Relaxed structures: AuBe on amorphous ZrO2

The learned potential PET-MAD made the oxide and the electrode by melting and quenching. DFT then relaxed the atoms toward forces of 0.1 eV/Å.

A periodic stack of oxide and electrode (Au49Be48O84Zr42), relaxed in r2SCAN:
223
Lattice="10.5 0 0 0 10.5 0 0 0 26.7606" pbc="T T T"
Zr 3.672 2.574 0.12
O 6.874 5.359 0.086
Zr 1.358 6.096 0.285
Zr 9.623 9.419 0.707
Zr 10.28 2.432 0.829
O 8.28 7.68 0.846
Zr 7.019 1.09 1.084
O 0.755 4.314 1.073
O 0.512 0.479 1.23
O 3.717 0.486 1.205
O 0.467 7.822 1.216
O 5.474 2.736 1.306
O 5.184 8.11 1.26
O 8.212 2.857 1.459
Zr 6.959 4.473 1.937
O 7.975 9.919 1.877
O 5.065 5.625 1.95
O 2.826 2.712 2.065
O 2.325 6.112 2.188
O 2.778 8.808 2.292
Zr 2.156 0.233 2.482
Zr 7.395 7.959 2.587
O 0.092 2.641 2.91
O 7.842 5.955 2.923
Zr 4.114 7.262 2.862
O 6.173 0.967 3.108
Zr 1.571 4.196 3.079
Zr 1.025 7.658 3.245
Zr 4.594 2.473 3.323
O 0.689 9.717 3.612
O 0.232 5.769 3.679
O 9.1 8.06 3.694
O 6.198 3.792 3.778
O 5.762 7.888 3.937
O 3.256 0.95 4.055
O 8.826 0.794 4.206
O 3.389 4.043 4.178
O 2.751 7.348 4.416
Zr 9.787 2.527 4.828
Zr 9.16 6.229 4.901
Zr 6.88 0.672 4.998
O 1.051 3.536 5.038
O 8.699 4.237 4.997
Zr 9.885 9.736 5.179
O 5.208 2.061 5.398
O 0.289 7.822 5.473
O 7.081 6.178 5.607
O 7.868 9.353 5.624
Zr 6.609 4.1 5.758
O 5.396 9.908 5.816
Zr 3.723 0.532 6.027
O 0.081 1.037 6.079
Zr 2.793 3.95 6.142
Zr 6.224 7.997 6.085
O 2.318 9.678 6.133
O 7.738 2.201 6.167
Zr 2.308 7.716 6.385
O 4.76 4.702 6.492
O 1.852 5.66 6.553
O 4.368 7.281 6.638
O 2.528 2.013 6.752
Be 1.071 1.541 7.177
Be 4.572 5.933 7.449
Be 7.646 2.185 7.731
Be 0.966 5.577 7.836
Au 9.231 6.359 7.848
Be 9.66 4.309 8.592
Au 1.225 3.377 8.829
Au 7.228 4.244 8.813
Au 6.867 7.85 8.787
Be 5.516 9.873 8.836
Au 7.769 10.474 8.846
Au 0.543 10.456 8.953
Au 5.632 1.856 9.109
Au 1.54 7.66 9.102
Au 3.413 0.295 9.191
Au 3.318 5.294 9.35
Au 9.216 2.191 9.509
Be 5.63 6.071 9.707
Au 4.302 8.084 9.655
Be 5.105 3.952 9.77
Au 9.307 8.431 9.94
Be 8.043 6.208 10.297
Be 3.465 2.537 10.361
Au 10.427 5.777 10.532
Be 9.538 0.226 10.818
Be 8.842 4.046 10.906
Be 2.899 9.315 11.062
Au 1.757 1.037 11.307
Au 1.839 3.951 11.484
Au 7.242 1.165 11.626
Be 5.45 2.686 11.631
Au 6.491 4.858 11.599
Be 4.13 4.594 11.709
Au 3.054 6.807 11.906
Au 0.896 8.662 11.927
Be 9.252 7.26 11.989
Be 4.789 8.419 11.987
Au 4.491 0.174 12.34
Au 9.821 2.205 12.328
Au 6.808 7.479 12.308
Au 8.656 9.506 12.546
Be 0.797 6.252 12.718
Be 7.679 3.132 12.913
Au 9.021 5.09 13.124
Be 6.416 9.695 13.141
Be 2.37 10.086 13.133
Be 4.918 6.287 13.218
Be 0.127 10.481 13.275
Au 3.603 2.686 13.362
Be 0.495 3.947 13.358
Be 6.013 1.705 13.532
Be 2.568 4.984 13.454
Be 1.418 1.798 13.631
Be 5.623 4.032 13.621
Au 9.975 7.722 14.231
Be 8.134 0.325 14.447
Au 2.225 7.005 14.643
Be 3.605 0.737 14.702
Au 6.853 5.804 14.777
Be 0.309 5.648 14.856
Be 9.592 3.637 15.147
Au 10.12 1.265 15.199
Au 4.07 4.968 15.237
Au 5.832 0.222 15.311
Be 4.938 2.648 15.325
Au 7.423 2.652 15.26
Au 7.596 8.595 15.324
Au 1.588 3.475 15.385
Au 1.82 9.879 15.379
Au 4.769 7.703 15.506
Be 9.649 9.555 15.984
Be 8.781 6.751 16.284
Be 3.964 9.785 16.514
Be 7.986 4.576 16.742
Be 2.691 8.07 16.75
Au 0.4 7.727 16.926
Au 10.203 5.03 16.995
Be 6.091 8.946 17.068
Au 4.293 1.519 17.237
Au 5.781 3.966 17.163
Be 3.443 3.754 17.404
Au 6.755 6.603 17.595
Au 7.585 0.172 17.746
Au 9.289 2.466 17.681
Au 2.465 5.86 17.75
Au 1.415 3.301 18.389
Au 10.303 9.858 18.44
Be 7.17 2.679 18.45
Au 4.328 7.903 18.476
Be 4.633 5.486 18.595
Be 7.553 8.567 18.727
Au 2.737 10.148 18.714
Be 0.917 1.211 18.846
Be 5.275 10.282 18.794
Be 1.672 7.95 18.874
Be 3.079 1.922 19.136
Be 9.087 1.054 19.425
O 6.841 3.136 19.861
O 4.848 5.254 20.159
O 5.683 0.165 20.263
O 7.459 8.339 20.256
O 8.65 5.429 20.389
Zr 6.779 6.359 20.391
O 1.286 7.521 20.357
O 3.65 2.14 20.582
O 8.502 1.326 20.834
Zr 0.145 5.779 20.854
O 2.102 5.148 21.035
Zr 3.412 6.761 21.05
Zr 5.229 3.384 21.077
O 0.007 3.674 21.147
Zr 8.469 3.406 21.201
Zr 0.968 9.563 21.155
Zr 7.413 10.173 21.387
Zr 3.97 0.085 21.457
Zr 1.949 3.057 21.648
O 9.439 9.409 21.633
O 1.547 0.904 21.749
O 5.455 7.183 21.722
O 3.035 8.863 21.749
O 6.757 4.665 21.982
O 3.792 3.958 22.426
O 6.045 2.308 22.65
O 10.278 6.017 22.719
O 5.712 9.898 22.707
O 3.605 1.059 23.213
O 8.778 3.212 23.227
O 3.334 6.647 23.153
O 0.878 8.705 23.212
O 7.971 0.235 23.469
O 1.518 3.469 23.641
Zr 5.681 7.842 23.647
O 7.747 7.948 23.692
Zr 9.431 9.243 23.672
Zr 6.549 4.053 24.016
Zr 3.273 4.715 24.237
O 10.475 0.534 24.297
Zr 5.46 1.043 24.305
Zr 10.182 4.801 24.37
Zr 2.356 7.968 24.395
O 8.099 5.281 24.482
O 5.243 5.629 24.458
O 4.219 8.935 24.535
Zr 1.973 0.957 24.627
Zr 8.851 1.726 24.674
O 4.608 3.139 24.878
O 1.605 5.922 24.895
O 6.949 2.32 25.164
O 3.889 0.908 25.613
O 9.458 8.656 25.622
O 2.056 9.676 25.593
O 9.864 3.186 25.673
Zr 8.102 6.934 25.734
O 6.123 7.623 25.684
O 9.971 5.984 26.038
O 1.756 2.166 26.22
O 6.029 0.054 26.374
O 3.159 7.4 26.374
O 3.4 4.725 26.466
O 8.856 0.859 26.657
Zr 4.993 6.213 26.727
Zr 4.146 9.465 26.672

A periodic stack of oxide and electrode (Au49Be48O84Zr42), relaxed in r2SCAN:
223
Lattice="10.5 0 0 0 10.5 0 0 0 27.4476" pbc="T T T"
Zr 2.123 2.713 0.149
O 3.121 8.615 0.125
Zr 9.445 3.365 0.285
O 3.069 0.914 0.495
O 0.266 1.764 0.892
O 0.751 4.218 1.056
O 3.058 6.295 1.214
O 0.217 7.117 1.156
Zr 9.059 8.701 1.293
O 8.72 5.073 1.421
O 7.959 2.59 1.453
O 3.421 3.139 1.803
O 5.99 5.017 1.783
Zr 2.103 8.303 1.767
O 5.885 1.047 1.894
O 0.466 9.512 1.886
Zr 3.916 1.111 2.37
O 8.632 10.414 2.362
Zr 3.918 5.059 2.543
Zr 0.178 5.513 2.546
O 3.632 9.575 2.521
Zr 0.037 0.862 2.608
O 8.098 7.682 2.625
Zr 7.505 4.245 2.938
O 1.847 0.996 3.483
O 1.951 4.874 3.542
Zr 7.268 0.746 3.606
O 4.769 6.644 3.639
O 2.415 7.623 3.594
O 6.505 2.766 3.839
O 9.444 4.448 3.823
O 6.171 9.502 3.784
O 9.213 1.721 3.978
O 10.458 6.839 4.223
Zr 4.309 8.627 4.205
O 4.29 1.047 4.483
O 4.326 4.17 4.526
Zr 7.46 8.007 4.517
O 7.236 5.658 4.588
O 8.45 9.674 5.095
Zr 1.617 7.291 5.446
O 0.971 2.616 5.525
Zr 2.278 4.201 5.475
O 2.83 9.232 5.489
Zr 2.285 0.744 5.583
Zr 5.338 2.478 5.582
Zr 9.334 5.526 5.595
Zr 5.261 5.831 5.568
O 7.125 1.383 5.731
O 5.704 7.782 5.672
O 0.322 0.139 5.944
Zr 9.633 1.897 5.905
O 3.243 6.138 5.945
O 0.793 5.422 6.13
O 8.623 7.337 6.161
O 3.319 2.607 6.348
O 9.088 3.765 6.722
O 5.864 4.189 6.738
Zr 9.423 9.194 6.85
Be 7.181 0.685 7.1
O 0.647 8.054 7.059
O 8.766 0.743 7.496
Au 4.953 0.592 7.931
Be 3.213 2.348 7.897
Be 9.147 3.856 8.28
Be 6.093 4.153 8.251
Au 6.856 9.236 8.457
Au 2.348 0.335 8.551
Be 0.691 7.698 8.571
Be 9.02 1.149 8.989
Au 2.483 4.326 9.026
Au 0.421 2.52 9.3
Au 0.049 5.483 9.395
Au 8.848 7.687 9.434
Au 7.539 2.94 9.597
Au 4.937 5.667 9.632
Au 2.756 7.402 9.747
Be 6.27 0.826 9.785
Au 4.609 2.796 9.848
Be 6.485 7.409 9.834
Au 0.229 9.699 9.774
Au 4.932 9.047 10.455
Au 7.585 5.514 10.659
Au 8.136 10.321 10.997
Be 9.577 1.838 11.076
Be 2.688 5.509 11.233
Au 2.474 10.015 11.487
Be 3.932 1.268 11.589
Be 5.807 4.18 11.645
Au 0.767 7.413 11.672
Au 6.257 1.842 11.997
Au 6.972 7.926 12.173
Be 3.524 8.062 12.215
Be 9.251 6.001 12.324
Au 3.343 3.368 12.386
Au 8.555 3.523 12.374
Au 0.766 4.636 12.528
Be 9.277 8.569 12.473
Au 0.009 0.256 12.564
Au 4.513 5.993 12.605
Be 1.968 1.547 12.689
Be 8.39 1.201 12.917
Be 7.121 5.574 13.008
Au 4.87 10.267 13.174
Be 10.302 2.471 13.45
Be 2.305 6.448 13.471
Be 1.569 8.829 13.524
Be 0.047 6.912 13.878
Au 5.824 3.796 14.143
Be 8.301 7.331 14.124
Be 4.111 1.864 14.196
Be 6.566 1.415 14.339
Au 7.199 9.557 14.545
Au 3.695 8.257 14.599
Be 0.838 0.614 14.709
Au 8.987 5.107 14.689
Au 1.766 2.809 14.838
Be 0.951 5.015 14.836
Au 6.098 6.703 14.78
Au 10.015 9.045 14.794
Au 8.949 1.378 15.213
Au 3.532 5.069 15.306
Be 7.614 3.223 15.657
Be 5.051 10.124 15.665
Au 1.543 7.107 15.86
Au 2.837 0.476 15.967
Be 10.255 3.438 16.019
Au 5.368 1.898 16.244
Be 8.212 8.491 16.358
Be 1.049 9.56 16.62
Be 10.282 5.599 16.735
Be 1.794 4.34 16.821
Be 0.77 1.523 16.853
Be 5.45 5.724 16.886
Be 7.006 10.313 16.902
Be 3.341 8.928 16.951
Au 7.744 6.341 17.097
Au 5.606 8.118 17.189
Be 8.732 4.308 17.343
Be 3.464 6.703 17.394
Be 9.135 2.249 17.527
Au 9.418 10.358 17.518
Au 6.573 3.91 17.742
Au 10.05 7.734 17.71
Au 3.87 4.509 18.12
Be 0.07 3.816 18.222
Be 1.803 7.972 18.221
Au 5.051 -0.001 18.401
Be 7.921 8.467 18.491
Au 7.381 1.346 18.712
Au 1.314 5.831 18.723
Au 2.065 10.092 18.88
Be 3.894 8.459 18.989
Au 3.334 2.013 19.053
Au 0.43 1.82 19.27
Be 5.502 2.574 19.391
Be 8.774 3.169 19.428
Be 1.887 3.738 19.609
O 7.98 8.448 20.01
O 4.162 8.021 20.427
Zr 10.116 8.287 20.589
O 5.691 3.141 20.805
O 8.596 3.54 20.883
Zr 6.196 8.838 20.94
O 2.03 4.174 21.135
O 9.97 10.142 21.245
Zr 2.778 6.377 21.268
O 9.602 6.313 21.441
Zr 10.359 4.444 21.534
O 1.449 8.038 21.542
Zr 2.942 9.639 21.623
Zr 3.801 3.091 21.702
O 2.75 1.28 22.009
O 4.306 5.24 21.953
O 6.623 7.225 22.094
O 4.859 10.016 22.126
O 7.28 10.189 22.08
Zr 7.035 3.345 22.33
O 3.603 7.663 22.793
Zr 9.095 10.308 23.04
O 5.301 2.221 23.131
O 1.708 5.937 23.077
O 9.616 8.329 23.088
O 8.668 4.47 23.206
O 0.518 3.389 23.292
Zr 8.517 6.593 23.3
O 1.709 9.846 23.329
O 7.914 1.884 23.416
Zr 5.149 6.493 23.429
Zr 6.048 0.338 23.673
Zr 1.726 1.424 23.749
O 3.083 3.251 23.736
O 6.109 4.563 23.689
Zr 1.307 7.906 23.979
O 10.241 1.103 24.142
O 10.178 6.162 24.464
Zr 9.337 2.951 24.628
Zr 1.825 4.6 24.649
O 7.028 7.054 24.634
O 7.694 9.919 24.636
O 5.178 9.376 24.793
O 3.961 5.615 24.897
Zr 4.934 3.395 25.045
O 2.758 0.996 25.344
O 2.914 8.201 25.263
O 5.724 1.566 25.687
O 0.218 8.318 25.716
O 0.577 3.229 25.901
Zr 6.861 8.703 26.057
O 1.639 5.924 26.219
Zr 3.778 10.021 26.241
O 8.474 2.147 26.327
O 3.229 3.658 26.287
O 8.839 4.815 26.335
O 6.079 4.169 26.513
Zr 10.188 6.6 26.457
Zr 3.509 6.768 26.617
O 5.577 7.026 26.914
O 8.295 7.393 27.163
O 5.605 9.962 27.186
O 8.069 9.944 27.349
Zr 6.925 1.129 27.44
Zr 6.989 5.602 27.413

A periodic stack of oxide and electrode (Au49Be48O84Zr42), relaxed in r2SCAN:
223
Lattice="10.5 0 0 0 10.5 0 0 0 27.322" pbc="T T T"
O 5.177 2.614 0.029
O 2.629 2.275 0.16
Zr 7.244 9.724 0.159
Zr 3.728 4.16 0.251
Zr 7.253 2.454 0.396
O 9.267 3.386 0.426
O 1.274 8.269 0.659
O 9.263 9.085 0.909
O 0.558 0.969 1
O 8.272 0.836 1.138
O 7.481 6.25 1.149
O 5.716 0.445 1.263
O 3.301 5.71 1.545
O 10.221 6.068 1.47
O 3.14 0.038 1.578
Zr 5.373 6.789 1.679
O 1.108 3.597 1.832
O 6.824 8.554 1.937
O 4.159 8.336 1.98
O 7.038 3.327 2.219
Zr 2.22 1.782 2.364
O 3.751 3.389 2.394
Zr 9.5 4.14 2.361
Zr 8.735 7.437 2.402
Zr 9.667 0.263 2.538
Zr 2.047 8.791 2.45
Zr 5.037 9.971 2.995
Zr 2.193 4.942 3.169
O 10.357 8.707 3.203
O 1.306 0.164 3.333
O 9.772 2.249 3.258
O 8.489 5.566 3.366
Zr 5.48 2.734 3.454
O 1.983 6.982 3.465
O 5.577 6.276 3.567
O 3.927 1.136 3.705
O 6.413 1.052 3.924
O 0.245 4.669 4.099
O 3.247 9.19 4.279
O 8.764 10.419 4.319
O 1.975 2.559 4.374
O 8.364 7.667 4.625
O 6.011 9.168 4.629
O 3 5.182 5.021
Zr 2.455 0.457 5.235
Zr 0.021 2.699 5.232
Zr 6.223 7.217 5.159
O 5.398 3.454 5.25
Zr 9.2 5.751 5.292
Zr 2.573 7.332 5.429
Zr 10.072 9.174 5.41
Zr 7.143 0.14 5.613
O 8.778 3.73 5.629
O 0.428 0.765 5.713
O 0.257 7.098 5.72
O 7.221 5.741 6.091
O 4.468 7.347 6.193
O 1.649 9.155 6.194
Zr 3.285 3.749 6.479
O 3.428 1.621 6.695
O 1.167 3.613 6.673
O 8.665 9.647 6.726
O 7.377 1.807 6.781
Zr 6.866 3.837 6.783
Be 0.309 6.85 7.3
O 4.938 4.327 7.532
Be 4.4 7.875 7.676
Be 1.641 8.748 7.758
Be 4.07 0.85 7.9
Be 0.835 4.504 7.881
Au 5.785 9.717 7.917
Au 2.355 6.395 8.117
Be 8.284 9.344 8.194
Be 7.644 1.681 8.324
Au 9.283 5.479 8.338
Be 4.462 4.85 8.893
Au 7.011 7.581 9.06
Au 9.824 2.697 9.197
Au 10.273 8.178 9.163
Au 3.221 9.545 9.211
Au 0.877 0.509 9.482
Au 2.353 4.052 9.544
Au 7.334 3.761 9.592
Au 5.787 1.306 9.673
Au 4.418 7.028 9.865
Au 8.461 0.284 10.131
Au 3.191 1.654 10.544
Be 6.073 5.555 10.487
Au 0.207 5.077 10.921
Be 8.373 8.547 10.858
Be 1.033 2.529 10.977
Au 4.784 3.818 11.147
Be 10.47 9.601 11.111
Au 8.176 6.192 11.206
Au 2.005 7.861 11.283
Be 6.283 7.497 11.541
Be 2.323 10.21 11.59
Be 10.228 7.383 11.724
Be 4.287 8.615 11.818
Be 4.578 0.512 11.948
Au 9.053 2.851 12.013
Be 7.091 4.231 12.243
Au 6.465 9.637 12.175
Au 6.396 1.925 12.405
Au 4.617 6.222 12.629
Be 1.367 6.005 12.685
Au 0.444 0.813 12.766
Be 2.675 1.694 12.86
Be 8.308 0.912 13.049
Be 9.385 4.931 12.996
Be 3.396 4.081 13.066
Au 9.085 9.27 13.126
Au 1.081 3.554 13.223
Be 0.996 8.93 13.201
Be 3.018 7.61 13.527
Au 3.382 10.028 13.73
Be 5.48 8.208 13.785
Be 4.845 1.462 14.117
Au 7.456 5.855 14.056
Au 10.077 6.959 14.177
Au 5.526 3.877 14.335
Be 9.644 2.389 14.558
Au 2.27 5.606 14.745
Be 7.84 8.45 14.841
Be 4.556 6.043 14.925
Be 9.024 0.176 15.112
Au 3.015 2.649 15.077
Au 7.393 1.737 15.161
Be 7.771 3.963 15.441
Au 1.866 8.326 15.424
Au 9.971 4.564 15.519
Au 5.513 10.185 15.595
Au 0.689 0.584 15.683
Be 4.097 8.402 15.728
Be 10.001 8.765 15.692
Au 6.202 7.364 16.081
Be 0.676 2.766 16.367
Be 8.678 6.903 16.367
Be 5.77 5.065 16.541
Be 4.382 1.468 16.611
Be 0.57 6.726 16.599
Au 8.155 9.485 16.927
Be 3.903 3.781 17.002
Au 3.723 6.54 17.302
Au 1.771 4.641 17.459
Be 6.255 0.509 17.608
Au 6.034 2.902 17.636
Au 7.754 5.05 17.624
Au 2.404 1.729 17.812
Au 0.678 9.065 17.809
Be 0.099 0.827 18.014
Au 4.935 8.994 18.296
Au 8.227 1.265 18.587
Au 10.163 3.128 18.561
Au 10.082 5.977 18.763
Be 1.696 6.848 18.846
Be 4.492 1.7 18.866
Au 7.768 7.628 18.953
Be 2.076 10.38 19.12
Be 9.921 8.225 19.432
Be 6.952 9.778 19.388
Be 7.964 3.542 19.489
Zr 4.154 6.711 20.103
O 4.734 1.644 20.401
O 2.195 6.811 20.359
O 4.651 4.881 20.61
O 2.399 10.068 20.607
O 7.378 3.896 20.871
O 10.113 8.613 20.932
O 6.684 9.943 20.938
Zr 4.532 10.081 20.864
Zr 5.446 3.319 21.398
O 4.591 8.077 21.549
Zr 0.502 6.637 21.636
Zr 8.092 8.668 21.688
O 9.767 4.883 21.752
O 6.898 6.808 21.776
O 1.294 1.718 22.041
Zr 0.821 10.026 21.984
Zr 7.911 5.227 22.49
Zr 0.373 3.388 22.668
O 4.292 0.178 22.809
O 1.463 5.188 22.81
O 1.419 8.158 22.79
O 9.217 7.158 22.948
O 9.326 10.261 22.857
O 4.157 2.985 22.987
O 6.427 4.029 23.217
Zr 5.47 7.201 23.302
O 4.096 5.886 23.431
O 6.729 1.36 23.626
Zr 2.857 1.582 23.558
O 7.004 8.895 23.621
O 9.269 2.856 23.656
O 1.654 10.41 23.777
O 4.315 8.543 24.34
Zr 8.658 1.049 24.37
O 1.636 3.089 24.355
O 7.138 6.277 24.396
Zr 5.586 10.257 24.403
Zr 2.662 5.014 24.481
Zr 2.294 8.624 24.679
Zr 5.729 2.946 24.824
Zr 8.716 7.9 24.866
O 4.28 1.323 25.132
O 4.125 4.084 25.509
O 2.259 6.724 25.495
O 0.265 8.275 25.534
O 8.805 9.835 25.694
O 10.325 1.352 25.817
O 7.094 1.16 26.023
O 7.148 3.826 26.033
O 9.342 6.221 26.037
O 2.293 10.012 26.23
O 7.272 7.915 26.377
O 5.364 9.748 26.385
Zr 7.255 5.812 26.532
O 1.578 4.628 26.661
Zr 0.204 9.965 26.796
Zr 0.616 2.771 27.038
Zr 0.639 6.566 26.978
Zr 4.103 0.655 27.199
O 5.312 5.605 27.302

A periodic stack of oxide and electrode (Au49Be48O84Zr42), relaxed in r2SCAN:
223
Lattice="10.5 0 0 0 10.5 0 0 0 26.8376" pbc="T T T"
Zr 0.044 7.133 0.013
Zr 6.33 1.764 0.058
O 8.24 2.83 0.127
Zr 7.335 5.357 0.093
O 7.825 10.471 0.131
Zr 3.629 6.414 0.278
Zr 3.659 9.906 0.383
O 1.769 5.894 0.732
O 7.829 7.194 1.164
O 9.975 1.088 1.257
O 4.596 1.175 1.314
O 10.385 3.715 1.313
O 3.137 8.161 1.409
O 10.149 8.922 1.401
O 2.241 0.304 1.625
O 5.51 9.123 1.607
O 2.519 3.533 1.824
O 7.435 4.465 1.977
O 4.805 6.066 1.977
O 10.219 6.393 1.978
O 7 1.631 2.123
Zr 8.774 2.692 2.192
Zr 1.135 4.889 2.507
Zr 0.444 10.493 2.637
Zr 3.216 1.976 2.695
Zr 8.967 7.651 2.978
Zr 6.182 10.473 3.011
Zr 3.951 7.626 3.21
Zr 6.03 4.984 3.322
O 7.901 9.461 3.261
O 2.493 6.196 3.487
O 9.546 1.287 3.708
O 9.727 3.876 3.736
O 4.616 3.507 3.787
O 1.649 1.23 3.953
O 7.446 6.483 3.996
O 4.53 0.895 4.09
O 10.293 9.132 4.141
O 5.256 8.878 4.31
O 1.77 3.824 4.42
O 2.618 8.741 4.535
O 7.082 3.829 4.723
O 4.884 6.258 4.698
O 9.984 6.612 4.653
O 6.972 0.854 4.937
Zr 0.242 2.491 4.944
Zr 3.192 5.01 5.213
Zr 8.728 5.097 5.236
Zr 8.691 10.279 5.192
Zr 5.625 2.414 5.415
Zr 0.998 7.779 5.47
Zr 3.949 9.976 5.561
Zr 6.304 7.458 5.938
O 7.774 8.707 5.947
O 2.101 6.279 6.168
O 9.866 1.153 6.271
O 10.001 3.923 6.331
O 4.4 3.879 6.404
O 7.5 5.907 6.611
O 4.436 1.116 6.657
O 4.927 8.767 6.815
Be 10.309 0.766 7.69
Be 10.162 4.011 7.841
Au 0.538 9.105 7.827
Be 4.907 4.047 7.863
Be 7.038 5.284 7.938
Be 4.982 1.379 8.063
Au 6.926 2.708 8.168
Be 4.761 8.542 8.337
Au 0.098 6.333 8.532
Au 5.187 6.271 8.755
Au 2.624 7.391 8.793
Au 1.017 2.454 9.025
Be 2.568 9.604 8.993
Au 2.635 4.648 9.075
Be 6.939 0.482 9.3
Au 8.597 4.537 9.475
Be 8.854 7.186 9.592
Be 9.187 9.514 9.59
Be 0.675 0.227 9.676
Au 6.964 8.505 9.737
Au 4.756 10.353 9.835
Au 4.32 2.729 9.88
Be 2.764 1.127 9.994
Au 9.006 1.394 9.975
Be 0.479 4.517 9.975
Be 0.497 8.471 10.194
Be 4.032 8.149 10.521
Au 5.887 4.596 10.954
Au 2.288 9.661 11.32
Be 7.719 10.155 11.305
Au 3.34 6.082 11.428
Au 0.418 6.429 11.412
Au 6.58 1.655 11.48
Be 7.857 3.523 11.518
Be 9.059 8.287 11.473
Be 10.118 10.244 11.594
Au 7.877 6.254 11.703
Au 1.068 1.631 11.793
Au 10.024 3.845 12.211
Be 5.408 6.75 12.277
Au 5.503 9.184 12.298
Au 3.979 1.389 12.352
Be 4.784 3.747 12.749
Be 8.799 1.562 12.782
Be 3.269 8.027 12.798
Au 2.37 4.007 13.069
Be 7.193 7.859 13.214
Be 9.575 6.94 13.349
Au 0.889 8.525 13.364
Au 8.635 9.643 13.402
Be 8.346 4.845 13.595
Be 1.446 6.201 13.61
Be 3.75 5.844 13.829
Be 2.335 1.798 13.96
Au 7.259 2.775 14.133
Au 6.053 5.317 14.174
Au 0.177 0.807 14.322
Au 3.153 10.082 14.481
Be 9.572 2.886 14.653
Au 4.937 7.827 14.669
Au 6.298 0.183 14.762
Au 4.458 2.622 14.799
Au 10.183 5.118 15.025
Be 2.589 7.769 15.065
Au 8.172 7.083 15.22
Be 0.322 7.46 15.312
Be 8.412 0.931 15.38
Au 1.282 3 15.714
Be 7.96 4.564 15.847
Au 2.35 5.569 15.79
Be 1.325 9.529 15.815
Be 6.82 8.758 16.062
Be 2.773 1.29 16.19
Be 4.586 5.741 16.172
Au 9.546 9.398 16.219
Be 4.769 9.806 16.243
Be 3.636 3.618 16.819
Be 6.647 6.364 16.829
Be 9.572 6.451 16.988
Au 8.749 2.593 17.117
Au 6.124 4.094 17.158
Au 4.943 1.513 17.305
Au 0.579 0.957 17.488
Au 1.09 7.669 17.556
Au 4.944 7.833 17.564
Au 7.432 0.043 17.698
Au 2.97 9.853 17.748
Au 10.4 4.622 18.137
Au 8.069 7.841 18.182
Be 6.855 2.132 18.535
Be 8.028 5.213 18.466
Au 3.593 5.548 18.482
Au 2.257 3.13 18.551
Be 0.528 9.52 18.737
Be 5.332 10.024 18.68
Be 2.997 7.73 19.047
Be 10.088 6.728 19.114
O 7.504 5.205 19.953
O 6.95 2.119 20.098
O 5.407 10.069 20.25
O 0.352 9.494 20.282
Zr 7.42 0.072 20.591
O 2.658 0.957 20.593
O 2.998 8.042 20.611
O 10.086 6.654 20.684
O 0.841 2.754 20.789
Zr 7.602 7.15 20.779
O 5.674 7.147 20.94
Zr 6.654 3.771 21.071
O 4.642 4.019 21.072
Zr 0.038 4.546 21.102
Zr 0.661 0.787 21.342
Zr 3.968 6.17 21.301
Zr 2.953 2.855 21.533
Zr 1.029 7.961 21.469
Zr 3.781 10.005 21.473
O 9.131 0.983 21.58
O 2.091 4.916 21.656
O 8.08 8.96 21.684
O 8.75 3.898 21.828
O 1.844 9.709 22.439
O 6.653 0.545 22.549
O 4.056 1.199 22.674
O 8.089 6.662 22.808
O 1.426 1.797 22.973
O 2.587 7.079 22.959
O 6.704 3.485 23.116
O 5.003 5.765 23.063
O 0.034 5.176 23.158
O 0.075 8.195 23.256
O 4.432 9.05 23.286
Zr 8.235 1.577 23.412
O 3.283 3.605 23.524
Zr 8.507 4.862 23.714
Zr 8.618 8.526 23.692
Zr 1.929 5.265 23.929
Zr 5.243 0.364 24.167
O 9.127 10.485 24.305
O 9.168 3.064 24.427
Zr 5.128 7.27 24.406
Zr 2.013 8.657 24.407
Zr 5.186 3.994 24.57
O 6.696 8.603 24.586
Zr 2.334 1.963 24.71
O 6.856 1.49 24.92
O 6.868 5.348 24.88
O 2.941 0.006 25.206
O 4.448 2.117 25.23
O 1.282 6.752 25.202
O 1.461 3.797 25.346
O 3.858 5.489 25.279
O 0.547 1.415 25.748
O 3.623 8.057 25.694
O 8.951 8.256 25.811
O 9.281 5.392 26.048
O 0.914 9.044 26.074
Zr 10.197 3.242 26.227
O 5.409 10.231 26.165
O 5.773 6.92 26.442
Zr 9.814 10.318 26.42
O 5.821 3.815 26.602
Zr 6.936 8.687 26.799
